Relaxed point defects in MgSc4In5Te10 (C2/m)

Each is one defect in a periodic cell, named by the atoms that it adds and removes. Nearby atoms may have rearranged, and its site needn't be the most stable one. Unless it was free, the lattice is the bulk crystal's, which may come from another functional.

One interstitial H atom (HIn10Mg2Sc8Te20), relaxed in r2SCAN+rVV10 with the lattice free:
41
Lattice="4.8805 0.0009 -7.7543 3.6742 10.5627 0.0079 6.1195 -10.5557 7.7684" pbc="T T T"
Te 7.339 4.206 -6.083
Te 7.325 8.425 -6.117
In 9.812 4.183 -3.871
In 6.14 6.377 -3.887
In 6.123 10.545 -3.876
In 6.075 -2.145 -3.843
In 6.068 2.106 -3.832
Te 8.595 -2.14 -1.692
Te 8.596 2.112 -1.696
Te 4.916 4.224 -1.664
Te 8.591 6.308 -1.654
Te 8.577 -6.348 -1.64
Te 4.868 -0.017 -1.645
Te 12.218 -0.011 -1.558
Te 4.916 8.418 -1.625
Sc 11.018 -6.346 0.024
Sc 7.367 -4.227 -0.016
Sc 3.69 -2.167 -0.022
Sc 10.975 -2.157 0.034
Mg 0.043 -0.018 0.021
Mg 7.366 -0.015 -0.033
Sc 3.695 2.133 -0.021
Sc 10.975 2.131 0.033
Sc 7.365 4.193 -0.015
Sc 3.681 6.319 0.015
Te 9.77 -8.452 1.647
Te 6.109 -6.333 1.663
Te 9.768 -4.246 1.695
Te 6.114 -2.152 1.664
Te 2.502 -0.017 1.677
Te 9.804 -0.014 1.668
Te 6.119 2.115 1.663
Te 6.138 6.308 1.653
In 4.726 -0.02 3.48
In 8.566 -6.405 3.9
In 4.906 -4.218 3.905
In 8.606 -2.116 3.888
In 8.617 2.094 3.873
H 6.112 -0.014 4.745
Te 7.364 -8.447 6.142
Te 7.36 -4.241 6.119
